Relaxed point defects in FeIr3 (I4/mmm)

Each is one defect in a periodic cell, named by the atoms that it adds and removes. Nearby atoms may have rearranged, and its site needn't be the most stable one. Unless it was free, the lattice is the bulk crystal's, which may come from another functional.

One Fe vacancy (Fe15Ir48, net moment 53.2 μB), relaxed in r2SCAN:
63
Lattice="0 7.6253 7.5874 7.6253 0 7.5874 15.2507 15.2507 15.1747" pbc="T T T"
Ir 3.813 0 3.794
Ir 0 3.813 3.794
Ir 3.813 3.813 3.794
Ir 3.814 1.908 5.688
Ir 1.908 3.814 5.688
Ir 5.725 1.9 7.587
Fe 3.813 3.813 7.587
Fe 7.625 3.798 7.587
Ir 1.9 5.725 7.587
Ir 5.717 5.717 7.587
Fe 3.798 7.625 7.587
Fe 7.625 7.625 7.587
Ir 9.533 3.812 9.487
Ir 7.625 5.719 9.479
Ir 5.719 7.625 9.479
Ir 3.812 9.533 9.487
Fe 5.72 5.72 11.378
Fe 9.531 5.72 11.378
Ir 7.625 7.625 11.39
Ir 11.438 7.625 11.381
Fe 5.72 9.531 11.378
Fe 9.531 9.531 11.378
Ir 7.625 11.438 11.381
Ir 11.438 11.438 11.381
Ir 7.625 5.735 13.288
Ir 11.437 5.717 13.275
Ir 5.735 7.625 13.288
Ir 9.515 7.625 13.288
Ir 13.344 7.625 13.283
Ir 7.625 9.515 13.288
Ir 11.437 9.533 13.275
Ir 5.717 11.437 13.275
Ir 9.533 11.437 13.275
Ir 7.625 13.344 13.283
Ir 9.525 9.525 15.175
Ir 13.342 9.534 15.175
Fe 11.438 11.438 15.175
Fe 15.251 11.453 15.175
Ir 9.534 13.342 15.175
Ir 13.351 13.351 15.175
Fe 11.453 15.251 15.175
Ir 15.251 9.532 17.066
Ir 13.343 11.439 17.074
Ir 17.159 11.439 17.074
Ir 11.439 13.343 17.074
Ir 15.251 13.361 17.061
Ir 9.532 15.251 17.066
Ir 13.361 15.251 17.061
Ir 17.141 15.251 17.061
Ir 15.251 17.141 17.061
Ir 11.439 17.159 17.074
Fe 13.345 13.345 18.971
Fe 17.156 13.345 18.971
Ir 15.251 15.251 18.96
Fe 13.345 17.156 18.971
Fe 17.156 17.156 18.971
Ir 19.064 13.343 20.862
Ir 17.157 15.251 20.87
Ir 15.251 17.157 20.87
Ir 13.343 19.064 20.862
Ir 17.159 17.159 22.762
Ir 20.968 19.062 24.662
Ir 19.062 20.968 24.662

One Ir vacancy (Fe16Ir47, net moment 57 μB), relaxed in r2SCAN:
63
Lattice="0 7.6253 7.5874 7.6253 0 7.5874 15.2507 15.2507 15.1747" pbc="T T T"
Fe 1.864 1.906 3.745
Ir 3.818 0.007 3.799
Ir 3.818 3.806 3.799
Ir 3.829 1.906 5.707
Ir 1.908 3.807 5.683
Ir 5.724 3.815 5.698
Ir 0 5.703 5.674
Ir 3.813 5.719 5.691
Fe 3.809 3.817 7.587
Fe 7.625 3.77 7.636
Ir 5.726 5.724 7.582
Fe 3.817 7.621 7.587
Ir 5.714 3.817 9.484
Ir 3.813 5.719 9.484
Ir 7.625 5.702 9.479
Ir 1.911 7.621 9.484
Ir 5.722 7.628 9.484
Ir 9.529 7.628 9.484
Ir 3.796 9.532 9.489
Ir 7.625 9.532 9.484
Ir 7.625 3.814 11.349
Fe 5.714 5.723 11.381
Fe 9.536 5.723 11.381
Ir 7.625 7.631 11.389
Ir 11.433 7.632 11.386
Fe 5.727 9.532 11.383
Fe 9.524 9.532 11.383
Ir 7.625 11.432 11.389
Ir 11.433 11.431 11.386
Ir 9.527 7.623 13.285
Ir 7.625 9.532 13.317
Ir 11.422 9.532 13.294
Ir 9.527 11.44 13.285
Ir 11.438 13.344 13.278
Ir 9.533 9.532 15.207
Ir 13.35 9.532 15.167
Fe 11.442 11.443 15.175
Ir 9.525 13.35 15.17
Ir 13.351 13.339 15.17
Fe 11.434 15.246 15.175
Fe 15.251 15.293 15.224
Ir 9.536 11.443 17.072
Ir 13.347 11.435 17.072
Ir 17.154 11.435 17.072
Ir 11.438 13.344 17.072
Ir 15.251 13.361 17.067
Ir 13.34 15.246 17.072
Ir 11.455 17.157 17.077
Ir 15.251 15.249 18.936
Fe 13.387 17.157 18.919
Fe 13.34 13.34 18.968
Fe 17.162 13.34 18.968
Ir 15.251 13.361 20.849
Ir 15.251 17.157 20.826
Ir 20.975 15.249 20.873
Ir 13.342 15.256 20.858
Ir 17.159 15.256 20.858
Ir 13.342 19.058 20.858
Fe 15.251 15.259 22.76
Ir 17.151 17.157 22.754
Ir 20.968 17.157 22.794
Fe 15.251 19.056 22.76
Ir 17.15 20.964 22.757
